Relaxed structures from a DFT study of interstitial H in amorphous In-Zn oxide (In:Zn = 1:5)

They can include metastable forms and reference structures, such as a clean host or a free molecule. Learned potentials proposed many of the starting structures, and made any amorphous part.

A periodic cell (HIn12O78Zn60, charge +1), relaxed in r2SCAN:
151
Lattice="12.2385 0 0 0 12.2385 0 0 0 12.2385" pbc="T T T"
Zn 7.609 3.335 0.024
Zn 6.133 6.455 0.037
Zn 8.783 8.146 0.005
Zn 6.078 9.875 0.012
O 11.355 3.082 0.131
O 9.262 10.06 0.073
O 2.139 1.679 0.175
Zn 10.194 4.801 0.313
Zn 0.852 6.361 0.443
Zn 1.196 0.08 0.671
Zn 6.323 0.202 0.657
Zn 4.157 2.04 0.707
Zn 0.929 3.083 0.698
O 1.975 4.772 0.725
In 10.065 1.585 0.929
O 6.44 2.105 0.894
O 11.425 12.132 1.056
O 8.99 3.635 1.402
Zn 1.057 9.252 1.412
O 4.491 0.177 1.484
O 11.438 5.895 1.587
Zn 3.626 10.646 1.56
O 6.871 10.724 1.707
O 1.854 7.48 1.798
In 3.977 7.18 1.91
O 1.784 10.967 1.918
O 5.989 6.223 2.046
O 8.945 8.073 1.996
Zn 8.742 10.096 1.952
Zn 10.788 7.604 2.199
O 4.256 3.039 2.46
Zn 2.67 4.141 2.516
Zn 7.347 2.032 2.589
Zn 5.584 4.404 2.649
O 0.985 3.152 2.715
O 4.38 9.069 2.737
O 9.073 1.165 2.787
O 11.781 9.19 2.757
Zn 11.345 11.218 2.833
Zn 7.524 7.116 2.936
Zn 11.852 4.499 2.985
Zn 8.896 4.434 3.071
Zn 4.401 1.061 3.232
O 3.476 5.726 3.486
Zn 1.61 6.689 3.592
In 6.071 10.339 3.588
O 9.492 10.635 3.672
O 7.06 3.747 3.766
O 6.313 0.833 3.864
O 11.717 0.511 4.04
Zn 1.05 1.65 3.954
O 10.419 3.828 4.132
O 8.725 6.064 4.134
Zn 10.334 1.955 4.176
O 7.074 8.564 4.169
Zn 8.364 12.211 4.348
O 2.871 0.919 4.391
O 0.217 5.702 4.471
Zn 0.2 9.015 4.612
Zn 3.611 9.024 4.577
O 4.408 10.832 4.79
O 1.94 8.128 4.86
Zn 6.257 2.293 5.096
Zn 10.577 6.028 5.111
In 9.099 9.143 5.142
Zn 2.479 11.45 5.164
Zn 4.375 5.152 5.262
O 10.918 8.008 5.497
O 0.7 10.669 5.526
O 7.228 11.017 5.464
O 9.522 0.922 5.674
O 1.176 2.589 5.669
O 4.707 3.274 5.657
In 7.777 4.828 5.659
Zn 3.073 2.363 5.799
Zn 0.97 4.517 5.808
Zn 6.24 7.865 5.826
In 11.207 11.911 6.004
O 6.042 5.933 6.118
Zn 5.489 11.692 6.199
O 4.307 8.195 6.284
O 2.795 5.213 6.419
O 7.489 2.929 6.526
Zn 2.516 7.139 6.493
O 9.507 5.46 6.718
O 7.893 8.415 6.759
O 9.919 10.404 6.815
O 2.983 11.065 7.182
O 5.236 1.015 7.283
Zn 8.757 1.561 7.321
Zn 11.834 8.036 7.306
O 0.098 4.183 7.498
In 7.862 10.505 7.537
O 0.128 0.307 7.643
Zn 1.132 10.784 7.566
Zn 0.628 2.258 7.659
Zn 5.879 2.868 7.669
O 1.194 7.116 7.85
Zn 8.945 7.075 7.751
Zn 3.406 0.537 7.938
Zn 10.407 4.233 7.919
O 2.674 2.306 8.046
Zn 3.273 4.232 8.04
In 4.15 9.373 8.03
O 5.769 10.68 8.029
Zn 5.802 6.191 8.203
O 5.121 4.441 8.549
O 0.14 9.561 8.533
O 8.035 0.129 8.604
O 9.915 2.476 8.58
O 10.457 7.748 8.704
Zn 10.424 9.769 8.836
O 7.594 6.46 9.002
In 0.759 5.489 9.071
O 5.195 7.847 9.168
In 5.935 0.255 9.317
O 8.368 9.643 9.429
Zn 12.04 0.23 9.64
O 6.584 2.258 9.551
O 11.06 4.98 9.688
Zn 7.065 8.253 9.748
O 2.862 9.289 9.702
O 0.41 2.06 9.803
O 2.393 4.479 9.806
O 3.831 0.388 9.891
Zn 8.504 2.127 9.939
Zn 0.986 8.66 10.069
O 10.671 11.255 10.143
In 2.478 2.194 10.315
Zn 5.588 3.724 10.336
Zn 11.057 3.119 10.358
Zn 8.308 5.383 10.377
Zn 10.861 6.839 10.366
Zn 3.205 11.001 10.749
In 8.614 11.382 10.677
O 0.59 6.848 10.802
Zn 4.027 8.167 10.828
O 9.061 3.732 10.949
O 1.308 11.616 10.944
H 0.938 10.712 11.195
O 6.519 11.508 11.162
O 4.088 3.169 11.37
O 6.659 4.868 11.457
Zn 3.246 4.978 11.508
O 8.864 1.018 11.579
O 9.481 6.48 11.645
O 6.86 8.176 11.749
O 0.34 9.395 11.844
Zn 11.111 10.602 11.994
O 4.126 6.674 12.058
O 4.143 9.822 12.053

A periodic cell (HIn12O78Zn60, charge +1), relaxed in HSE06:
151
Lattice="12.2385 0 0 0 12.2385 0 0 0 12.2385" pbc="T T T"
Zn 7.616 3.344 0.029
Zn 6.116 6.449 0.038
Zn 8.767 8.143 0.005
Zn 6.089 9.876 0.009
O 11.35 3.071 0.131
O 9.252 10.06 0.07
O 2.127 1.679 0.158
Zn 10.194 4.799 0.314
Zn 0.85 6.36 0.45
Zn 1.193 0.07 0.655
Zn 6.312 0.201 0.656
Zn 4.14 2.038 0.7
Zn 0.923 3.08 0.706
O 1.969 4.769 0.724
In 10.061 1.584 0.914
O 6.456 2.099 0.895
O 11.419 12.137 1.055
O 8.994 3.639 1.4
Zn 1.049 9.255 1.41
O 4.489 0.182 1.482
O 11.437 5.897 1.593
Zn 3.639 10.641 1.554
O 6.854 10.714 1.726
O 1.855 7.481 1.801
In 3.968 7.171 1.909
O 1.798 10.962 1.894
O 5.979 6.226 2.044
O 8.937 8.065 1.989
Zn 8.726 10.082 1.95
Zn 10.78 7.61 2.195
O 4.26 3.041 2.445
Zn 2.676 4.14 2.509
Zn 7.355 2.027 2.589
Zn 5.595 4.398 2.635
O 0.991 3.154 2.718
O 4.381 9.046 2.739
O 9.086 1.166 2.769
O 11.775 9.195 2.755
Zn 11.333 11.234 2.834
Zn 7.524 7.111 2.946
Zn 11.858 4.502 2.998
Zn 8.906 4.409 3.085
Zn 4.413 1.064 3.229
O 3.475 5.729 3.483
Zn 1.616 6.694 3.601
In 6.066 10.304 3.594
O 9.48 10.628 3.67
O 7.064 3.752 3.763
O 6.325 0.849 3.878
Zn 1.058 1.658 3.966
O 11.724 0.511 4.054
O 10.428 3.815 4.131
O 8.722 6.049 4.135
Zn 10.33 1.941 4.173
O 7.078 8.558 4.179
Zn 8.358 12.209 4.346
O 2.882 0.919 4.397
O 0.213 5.709 4.479
Zn 0.193 9.023 4.611
Zn 3.617 9.005 4.581
O 4.411 10.818 4.779
O 1.934 8.134 4.866
Zn 6.261 2.322 5.093
Zn 10.569 6.041 5.115
In 9.095 9.167 5.157
Zn 2.486 11.455 5.175
Zn 4.375 5.159 5.281
O 10.901 8.024 5.497
O 0.693 10.678 5.522
O 7.224 11.002 5.46
O 9.52 0.912 5.671
O 1.189 2.6 5.673
O 4.705 3.283 5.654
In 7.78 4.84 5.662
Zn 3.082 2.359 5.8
Zn 0.973 4.525 5.822
Zn 6.248 7.869 5.841
In 11.207 11.918 6.005
O 6.055 5.938 6.121
Zn 5.492 11.684 6.191
O 4.305 8.2 6.299
O 2.798 5.223 6.431
O 7.492 2.951 6.524
Zn 2.502 7.145 6.501
O 9.5 5.463 6.719
O 7.899 8.432 6.762
O 9.912 10.424 6.81
O 2.986 11.061 7.184
O 5.242 1.009 7.278
Zn 8.758 1.569 7.313
Zn 11.819 8.037 7.32
O 0.104 4.183 7.509
In 7.859 10.515 7.539
Zn 1.128 10.783 7.549
O 0.123 0.306 7.634
Zn 0.642 2.259 7.661
Zn 5.889 2.861 7.673
O 1.172 7.102 7.846
Zn 8.943 7.08 7.754
Zn 10.415 4.236 7.918
Zn 3.429 0.527 7.955
Zn 3.274 4.226 8.047
In 4.159 9.377 8.033
O 5.768 10.683 8.029
O 2.683 2.296 8.054
Zn 5.81 6.182 8.218
O 0.14 9.564 8.528
O 8.027 0.129 8.596
O 9.908 2.481 8.573
O 5.122 4.435 8.55
O 10.447 7.762 8.715
Zn 10.422 9.782 8.831
O 7.598 6.461 9.007
In 0.758 5.49 9.074
O 5.196 7.851 9.161
In 5.944 0.252 9.317
O 8.357 9.659 9.422
O 6.584 2.246 9.55
Zn 12.044 0.225 9.63
O 11.07 4.981 9.687
Zn 7.066 8.255 9.741
O 2.872 9.284 9.691
O 0.418 2.053 9.804
O 2.382 4.482 9.8
O 3.846 0.384 9.898
Zn 8.508 2.127 9.937
Zn 0.988 8.665 10.068
O 10.663 11.26 10.141
In 2.475 2.193 10.31
Zn 5.588 3.709 10.335
Zn 11.061 3.122 10.355
Zn 8.304 5.391 10.399
Zn 10.868 6.836 10.363
Zn 3.202 10.994 10.74
In 8.615 11.381 10.677
O 0.594 6.849 10.8
Zn 4.042 8.171 10.827
O 9.06 3.73 10.945
O 1.304 11.6 10.936
H 0.933 10.704 11.193
O 6.53 11.512 11.161
O 4.076 3.164 11.357
O 6.651 4.863 11.457
Zn 3.231 4.972 11.506
O 8.882 1.01 11.567
O 9.488 6.486 11.643
O 6.851 8.169 11.739
O 0.331 9.399 11.841
O 4.155 9.825 12.044
Zn 11.102 10.608 11.99
O 4.115 6.674 12.065

A periodic cell (HIn12O78Zn60, charge +1), relaxed in r2SCAN:
151
Lattice="12.2385 0 0 0 12.2385 0 0 0 12.2385" pbc="T T T"
Zn 7.614 3.348 0.022
Zn 6.143 6.455 0.05
Zn 8.791 8.149 0.006
Zn 6.098 9.87 0.01
O 11.359 3.084 0.121
O 9.28 10.063 0.088
O 2.143 1.694 0.238
Zn 10.201 4.802 0.294
Zn 0.868 6.409 0.447
Zn 6.334 0.192 0.662
Zn 4.177 2.041 0.706
Zn 0.93 3.122 0.692
O 1.974 4.805 0.719
Zn 1.219 0.097 0.779
In 10.087 1.584 0.923
O 6.466 2.093 0.879
O 11.467 12.12 1.096
O 8.993 3.655 1.407
O 4.495 0.181 1.473
Zn 1.073 9.285 1.512
O 11.436 5.924 1.572
Zn 3.702 10.624 1.592
O 6.844 10.713 1.728
O 1.857 7.5 1.841
In 3.987 7.178 1.952
O 8.938 8.079 2.001
Zn 8.702 10.09 1.955
O 6.006 6.231 2.059
Zn 10.784 7.625 2.185
O 1.867 10.999 2.189
O 4.283 3.071 2.435
Zn 2.686 4.152 2.501
Zn 7.385 2.058 2.572
O 0.965 3.235 2.704
Zn 5.611 4.416 2.658
O 9.095 1.154 2.766
O 4.369 9.051 2.785
O 11.75 9.221 2.769
Zn 11.217 11.247 2.868
Zn 11.83 4.562 2.987
Zn 7.526 7.123 2.953
Zn 8.898 4.468 3.071
Zn 4.441 1.102 3.217
O 3.481 5.718 3.508
Zn 1.638 6.682 3.634
In 6.045 10.332 3.625
O 9.428 10.648 3.692
O 6.352 0.86 3.831
O 7.079 3.754 3.78
O 11.701 0.553 4.038
Zn 0.976 1.78 3.956
O 10.415 3.848 4.14
O 2.81 0.998 4.229
Zn 10.283 1.974 4.178
O 8.729 6.079 4.159
O 7.079 8.566 4.187
Zn 2.148 11.435 4.205
Zn 8.282 12.216 4.385
O 0.223 5.711 4.502
Zn 0.172 8.972 4.623
Zn 3.564 9.113 4.67
O 4.298 10.923 4.667
O 1.932 8.13 4.9
Zn 6.274 2.278 5.107
Zn 10.581 6.013 5.136
In 9.094 9.124 5.147
Zn 4.381 5.107 5.277
O 0.705 10.706 5.361
O 10.912 7.998 5.517
O 7.112 11.03 5.496
O 4.69 3.22 5.647
O 9.491 0.919 5.667
O 1.184 2.599 5.698
In 7.784 4.825 5.679
Zn 3.07 2.269 5.779
Zn 0.99 4.528 5.841
Zn 6.24 7.855 5.841
In 11.204 11.931 5.994
O 6.039 5.918 6.128
Zn 5.267 11.6 6.244
O 4.324 8.218 6.307
O 2.813 5.208 6.44
O 7.484 2.926 6.542
Zn 2.562 7.134 6.519
O 9.513 5.457 6.741
O 7.898 8.41 6.766
O 9.911 10.419 6.792
O 5.222 0.981 7.306
Zn 8.756 1.562 7.332
Zn 11.884 8.035 7.309
Zn 1.234 10.773 7.344
O 3.106 10.993 7.292
O 0.116 4.184 7.53
In 7.841 10.516 7.522
O 0.166 0.278 7.612
Zn 0.637 2.245 7.676
Zn 5.86 2.828 7.673
Zn 8.969 7.091 7.763
Zn 10.425 4.239 7.941
O 1.232 7.116 7.872
Zn 3.378 0.501 7.977
O 2.674 2.278 8.069
Zn 3.268 4.196 8.052
In 4.16 9.333 8.113
O 5.786 10.647 8.081
Zn 5.812 6.165 8.22
O 0.207 9.618 8.447
O 5.122 4.416 8.547
O 8.059 0.125 8.615
O 9.931 2.475 8.582
O 10.5 7.762 8.699
Zn 10.465 9.787 8.778
O 7.609 6.462 8.997
In 0.775 5.501 9.099
O 5.197 7.804 9.215
In 5.941 0.237 9.323
O 8.391 9.634 9.408
Zn 12.113 0.151 9.618
O 6.593 2.24 9.56
O 11.082 4.97 9.723
Zn 7.074 8.258 9.743
O 0.422 2.003 9.812
O 2.395 4.466 9.822
O 2.869 9.26 9.789
O 3.844 0.391 9.942
Zn 8.513 2.116 9.943
Zn 0.978 8.712 10.054
O 10.726 11.203 10.149
In 2.481 2.167 10.345
Zn 11.072 3.085 10.346
Zn 5.594 3.705 10.336
Zn 8.305 5.379 10.374
Zn 10.861 6.843 10.366
In 8.649 11.364 10.657
O 0.582 6.9 10.805
Zn 3.229 10.995 10.775
O 9.059 3.729 10.947
Zn 4.016 8.139 10.888
O 1.355 11.622 11.073
O 6.553 11.497 11.171
H 0.994 10.706 11.321
O 4.091 3.162 11.374
O 6.653 4.871 11.452
Zn 3.261 4.971 11.514
O 8.932 0.996 11.555
O 9.478 6.484 11.638
O 6.872 8.173 11.748
O 0.412 9.426 11.928
Zn 11.134 10.59 12.018
O 4.135 6.656 12.105
O 4.156 9.817 12.1

A periodic cell (HIn12O78Zn60, charge +1), relaxed in HSE06:
151
Lattice="12.2385 0 0 0 12.2385 0 0 0 12.2385" pbc="T T T"
Zn 7.619 3.357 0.027
Zn 8.773 8.147 0.005
Zn 6.106 9.871 0.009
O 11.354 3.072 0.119
Zn 6.126 6.449 0.052
O 9.272 10.063 0.085
O 2.13 1.693 0.22
Zn 10.199 4.799 0.293
Zn 0.866 6.407 0.454
Zn 6.322 0.191 0.658
Zn 4.159 2.04 0.7
Zn 0.924 3.119 0.698
O 1.968 4.801 0.716
Zn 1.215 0.088 0.763
In 10.085 1.582 0.906
O 6.48 2.088 0.88
O 11.462 12.125 1.094
O 8.995 3.659 1.404
O 4.491 0.183 1.47
Zn 1.063 9.282 1.511
O 11.434 5.925 1.578
Zn 3.714 10.617 1.597
O 6.828 10.704 1.745
O 1.859 7.5 1.844
In 3.98 7.171 1.953
O 8.927 8.07 1.992
Zn 8.687 10.077 1.954
O 5.997 6.233 2.058
Zn 10.773 7.627 2.181
O 1.874 10.993 2.178
O 4.287 3.071 2.421
Zn 2.692 4.152 2.493
Zn 7.394 2.049 2.57
Zn 5.621 4.41 2.645
O 9.113 1.158 2.744
O 0.971 3.239 2.704
O 4.37 9.03 2.788
O 11.742 9.221 2.765
Zn 11.206 11.263 2.868
Zn 11.838 4.566 2.999
Zn 7.526 7.118 2.964
Zn 8.907 4.441 3.084
Zn 4.45 1.1 3.212
O 3.481 5.72 3.504
Zn 1.646 6.688 3.645
In 6.043 10.302 3.631
O 9.42 10.644 3.689
O 6.365 0.874 3.844
O 7.082 3.758 3.776
O 11.714 0.554 4.05
Zn 0.985 1.797 3.969
O 10.426 3.835 4.138
O 2.817 0.992 4.232
Zn 10.284 1.961 4.171
O 8.725 6.063 4.159
O 7.086 8.562 4.197
Zn 2.128 11.443 4.184
Zn 8.276 12.213 4.388
O 0.219 5.72 4.51
Zn 0.161 8.976 4.619
Zn 3.573 9.099 4.68
O 4.311 10.908 4.658
O 1.925 8.139 4.906
Zn 6.279 2.308 5.099
Zn 10.572 6.027 5.139
In 9.089 9.15 5.162
Zn 4.381 5.113 5.297
O 0.693 10.71 5.354
O 10.894 8.015 5.516
O 7.114 11.013 5.494
O 4.689 3.227 5.641
O 9.493 0.911 5.663
O 1.2 2.614 5.703
In 7.787 4.836 5.681
Zn 3.079 2.262 5.777
Zn 0.993 4.539 5.856
Zn 6.247 7.858 5.855
In 11.205 11.937 5.994
O 6.053 5.922 6.13
Zn 5.276 11.596 6.237
O 4.324 8.22 6.324
O 7.488 2.945 6.537
O 2.817 5.22 6.452
Zn 2.548 7.143 6.529
O 9.506 5.46 6.741
O 7.903 8.428 6.77
O 9.904 10.44 6.786
O 5.226 0.975 7.304
Zn 8.758 1.569 7.324
Zn 11.87 8.037 7.323
Zn 1.233 10.774 7.33
O 3.106 10.984 7.304
O 0.122 4.184 7.541
In 7.838 10.525 7.527
O 0.16 0.277 7.601
Zn 0.653 2.246 7.678
Zn 5.871 2.821 7.676
Zn 8.966 7.096 7.765
Zn 10.433 4.242 7.94
O 1.21 7.102 7.87
Zn 3.401 0.488 7.997
O 2.683 2.266 8.076
Zn 3.27 4.189 8.057
In 4.169 9.341 8.117
O 5.788 10.652 8.085
Zn 5.819 6.157 8.235
O 0.207 9.621 8.441
O 5.124 4.409 8.547
O 8.052 0.126 8.608
O 9.925 2.48 8.575
O 10.488 7.776 8.708
Zn 10.463 9.799 8.773
O 7.612 6.463 9.001
In 0.774 5.502 9.103
O 5.197 7.81 9.208
In 5.949 0.235 9.324
O 8.381 9.651 9.405
Zn 12.113 0.147 9.607
O 6.594 2.229 9.558
O 11.091 4.971 9.721
Zn 7.075 8.259 9.737
O 0.432 1.996 9.813
O 2.385 4.47 9.816
O 2.88 9.255 9.784
Zn 8.517 2.115 9.941
O 3.859 0.388 9.952
Zn 0.986 8.714 10.05
O 10.717 11.21 10.147
In 2.48 2.164 10.339
Zn 11.077 3.087 10.342
Zn 5.593 3.691 10.334
Zn 8.3 5.388 10.396
Zn 10.868 6.841 10.362
In 8.65 11.362 10.657
O 0.586 6.901 10.803
Zn 3.227 10.989 10.773
O 9.057 3.727 10.943
Zn 4.032 8.143 10.888
O 1.353 11.605 11.07
O 6.563 11.5 11.17
H 0.991 10.697 11.322
O 4.079 3.157 11.36
O 8.948 0.988 11.544
O 6.644 4.866 11.452
Zn 3.246 4.965 11.513
O 9.485 6.49 11.635
O 6.861 8.167 11.739
O 0.403 9.431 11.927
Zn 11.126 10.596 12.013
O 4.124 6.657 12.113
O 4.165 9.819 12.099

A periodic cell (HIn12O78Zn60, charge +1), relaxed in r2SCAN:
151
Lattice="12.2385 0 0 0 12.2385 0 0 0 12.2385" pbc="T T T"
Zn 7.636 3.289 0
Zn 6.172 6.441 0.038
O 11.338 3.115 0.15
Zn 6.068 9.819 0.076
O 9.38 10.032 0.091
O 2.08 1.691 0.297
Zn 10.239 4.862 0.375
Zn 0.789 6.68 0.416
O 11.982 8.677 0.378
Zn 1.114 0.068 0.686
Zn 0.912 3.19 0.725
O 1.843 4.948 0.66
Zn 6.359 0.174 0.788
In 10.108 1.564 0.899
Zn 4.119 2.03 0.876
O 6.471 2.083 0.919
O 11.408 12.085 1.104
O 8.972 3.703 1.383
O 4.488 0.15 1.508
O 11.424 5.985 1.59
Zn 3.672 10.591 1.573
Zn 0.997 9.317 1.728
O 6.86 10.675 1.758
O 1.904 7.577 1.912
Zn 10.881 7.887 1.879
Zn 8.753 10.096 1.917
O 6.054 6.306 2.046
In 4.017 7.249 1.958
O 8.958 8.099 1.981
O 1.836 11.014 2.133
O 4.259 3.334 2.349
Zn 2.663 4.406 2.396
Zn 5.764 4.462 2.517
Zn 7.41 2.072 2.6
O 1.013 3.378 2.727
O 9.146 1.193 2.764
O 4.387 9.107 2.816
Zn 7.627 7.104 2.938
Zn 11.104 11.295 2.878
Zn 11.868 4.708 2.988
O 11.701 9.369 3.018
Zn 8.951 4.456 3.071
Zn 4.45 0.478 3.418
O 3.456 5.874 3.539
Zn 1.629 6.791 3.69
In 6.149 10.197 3.655
O 9.326 10.685 3.708
O 6.394 0.855 3.848
O 7.107 3.749 3.773
H 4.294 3.194 3.885
Zn 1.041 1.981 3.998
Zn 1.587 11.601 4.013
O 11.817 0.591 4.061
Zn 10.351 1.994 4.144
O 10.489 3.873 4.14
O 2.741 0.901 4.169
O 8.735 6.038 4.183
O 7.146 8.483 4.247
Zn 8.247 0.007 4.4
O 0.286 5.744 4.599
O 4.473 11.003 4.62
Zn 3.504 9.313 4.699
Zn 0.117 8.958 4.768
O 4.47 3.28 4.887
O 1.937 8.236 4.988
Zn 6.184 2.28 5.117
Zn 10.582 5.963 5.131
Zn 4.356 5.25 5.22
In 9.095 9.143 5.181
O 0.597 10.736 5.423
O 9.505 0.96 5.633
O 10.841 7.942 5.565
O 7.139 11.032 5.572
In 7.768 4.812 5.669
Zn 3.213 1.994 5.812
O 1.382 2.592 5.797
Zn 1.095 4.514 5.873
Zn 6.255 7.838 5.898
O 6.012 5.888 6.146
In 11.187 11.984 6.063
Zn 5.328 11.689 6.241
O 4.353 8.302 6.279
O 7.373 2.912 6.542
O 2.901 5.234 6.511
Zn 2.609 7.173 6.534
O 4.89 1.293 6.785
O 9.488 5.424 6.753
O 7.885 8.436 6.829
O 9.893 10.456 6.815
Zn 8.74 1.574 7.286
Zn 11.837 7.944 7.266
Zn 1.279 10.835 7.303
O 3.153 11.026 7.251
O 0.13 4.156 7.529
In 7.845 10.568 7.576
O 0.187 0.289 7.675
Zn 0.676 2.231 7.748
Zn 5.917 2.713 7.826
Zn 8.964 7.074 7.766
Zn 10.428 4.225 7.946
O 1.242 7.091 7.887
Zn 3.386 0.481 8.069
Zn 3.277 4.162 8.101
In 4.239 9.395 8.092
O 5.753 10.859 8.098
Zn 5.824 6.121 8.247
O 2.692 2.256 8.262
O 0.217 9.589 8.256
O 9.903 2.462 8.525
O 5.151 4.353 8.559
O 8.005 0.199 8.652
O 10.493 7.763 8.707
Zn 10.497 9.774 8.728
O 7.616 6.425 9.01
In 0.765 5.428 9.121
O 5.239 7.825 9.171
O 8.349 9.664 9.427
Zn 1.158 8.457 9.523
In 5.908 0.134 9.615
O 6.461 2.146 9.637
Zn 12.203 0.077 9.73
O 11.062 4.968 9.735
O 2.916 9.221 9.719
Zn 7.119 8.222 9.754
O 0.379 1.989 9.885
Zn 8.489 2.002 9.887
O 2.422 4.483 9.854
O 3.787 0.265 10.012
O 10.755 11.107 10.127
In 2.447 2.173 10.443
Zn 11.013 3.077 10.377
Zn 5.521 3.692 10.416
Zn 8.335 5.325 10.374
Zn 10.893 6.877 10.399
O 0.637 6.968 10.668
Zn 2.92 10.893 10.842
In 8.739 11.296 10.761
O 9.015 3.626 10.872
Zn 4.065 8.129 10.865
O 1.079 11.347 11.188
O 6.626 11.439 11.317
O 8.928 0.974 11.55
O 4.046 3.152 11.486
O 6.658 4.837 11.457
Zn 3.229 4.999 11.565
O 9.471 6.454 11.615
O 6.88 8.164 11.742
Zn 11.43 10.397 11.891
O 4.162 6.667 12.115
O 4.12 9.78 12.089
Zn 8.819 8.146 12.228

A periodic cell (HIn12O78Zn60, charge +1), relaxed in HSE06:
151
Lattice="12.2385 0 0 0 12.2385 0 0 0 12.2385" pbc="T T T"
Zn 7.642 3.296 0
Zn 6.155 6.433 0.042
Zn 6.074 9.818 0.072
O 9.366 10.027 0.096
O 11.326 3.104 0.156
O 2.07 1.697 0.282
Zn 10.235 4.867 0.387
Zn 0.786 6.68 0.423
O 11.978 8.679 0.38
Zn 1.119 0.06 0.672
Zn 0.902 3.191 0.731
O 1.839 4.945 0.663
Zn 6.341 0.169 0.789
In 10.112 1.55 0.876
Zn 4.102 2.035 0.872
O 6.489 2.073 0.918
O 11.408 12.085 1.099
O 8.961 3.724 1.38
O 4.481 0.153 1.512
O 11.425 5.983 1.599
Zn 3.676 10.585 1.577
Zn 0.992 9.308 1.734
O 6.843 10.665 1.773
O 1.909 7.574 1.917
Zn 10.877 7.889 1.874
Zn 8.732 10.076 1.923
O 6.047 6.308 2.048
In 4.011 7.243 1.961
O 8.951 8.087 1.976
O 1.838 11.007 2.127
O 4.264 3.337 2.341
Zn 2.668 4.404 2.392
Zn 5.774 4.458 2.511
Zn 7.426 2.064 2.595
O 9.169 1.199 2.735
O 1.018 3.38 2.729
O 4.388 9.088 2.82
Zn 11.098 11.302 2.876
Zn 11.875 4.707 3.002
Zn 7.626 7.103 2.951
O 11.697 9.375 3.015
Zn 8.959 4.43 3.088
Zn 4.46 0.469 3.422
O 3.457 5.875 3.536
Zn 1.639 6.796 3.704
In 6.145 10.177 3.658
O 9.321 10.679 3.709
O 7.11 3.746 3.772
O 6.413 0.856 3.856
H 4.301 3.206 3.874
Zn 1.057 1.993 4.008
Zn 1.567 11.616 3.998
O 11.835 0.59 4.062
Zn 10.356 1.979 4.132
O 10.498 3.859 4.138
O 2.746 0.896 4.169
O 8.727 6.023 4.185
O 7.153 8.488 4.256
Zn 8.247 12.236 4.408
O 0.28 5.751 4.606
O 4.487 10.992 4.613
Zn 3.519 9.292 4.705
Zn 0.106 8.971 4.766
O 4.475 3.288 4.871
O 1.929 8.243 4.996
Zn 6.191 2.3 5.101
Zn 10.57 5.982 5.131
Zn 4.354 5.251 5.228
In 9.087 9.167 5.2
O 0.586 10.746 5.418
O 9.517 0.951 5.625
O 10.826 7.962 5.569
O 7.141 11.018 5.576
In 7.768 4.82 5.672
Zn 3.223 1.995 5.795
O 1.398 2.604 5.802
Zn 1.095 4.524 5.889
Zn 6.26 7.84 5.908
O 6.023 5.891 6.142
In 11.191 11.987 6.066
Zn 5.333 11.688 6.237
O 4.352 8.306 6.296
O 7.37 2.927 6.533
O 2.905 5.245 6.518
Zn 2.595 7.179 6.544
O 4.885 1.293 6.776
O 9.48 5.426 6.751
O 7.887 8.45 6.833
O 9.886 10.475 6.813
Zn 8.742 1.582 7.269
Zn 11.823 7.946 7.278
Zn 1.276 10.838 7.292
O 3.152 11.024 7.266
O 0.14 4.157 7.542
In 7.842 10.578 7.581
O 0.18 0.289 7.668
Zn 0.69 2.23 7.756
Zn 5.921 2.707 7.823
Zn 8.96 7.076 7.768
Zn 10.437 4.226 7.941
O 1.226 7.081 7.89
Zn 3.415 0.48 8.082
Zn 3.274 4.161 8.111
In 4.244 9.405 8.097
O 5.751 10.865 8.101
O 2.698 2.25 8.279
Zn 5.829 6.114 8.258
O 0.219 9.587 8.251
O 9.896 2.467 8.51
O 7.994 0.205 8.629
O 5.149 4.348 8.556
O 10.48 7.777 8.713
Zn 10.5 9.788 8.721
O 7.617 6.425 9.013
In 0.76 5.431 9.128
O 5.236 7.832 9.165
O 8.332 9.683 9.425
Zn 1.167 8.453 9.514
In 5.925 0.125 9.621
O 6.458 2.132 9.628
Zn 12.201 0.074 9.732
O 11.066 4.97 9.728
Zn 7.116 8.223 9.747
O 2.925 9.216 9.713
O 0.383 1.987 9.89
Zn 8.494 1.994 9.875
O 2.41 4.493 9.851
O 3.815 0.261 10.014
O 10.752 11.102 10.133
In 2.442 2.175 10.44
Zn 11.009 3.084 10.378
Zn 5.521 3.674 10.41
Zn 8.33 5.329 10.393
Zn 10.895 6.876 10.391
O 0.635 6.968 10.667
Zn 2.929 10.892 10.829
In 8.744 11.284 10.77
O 9.008 3.616 10.86
Zn 4.077 8.135 10.868
O 1.089 11.348 11.178
O 6.637 11.443 11.32
O 8.954 0.961 11.528
O 4.035 3.151 11.471
O 6.646 4.832 11.454
Zn 3.215 4.996 11.566
O 9.478 6.457 11.612
O 6.869 8.156 11.734
Zn 11.419 10.399 11.899
O 4.152 6.671 12.124
O 4.128 9.786 12.088
Zn 8.8 8.137 12.232
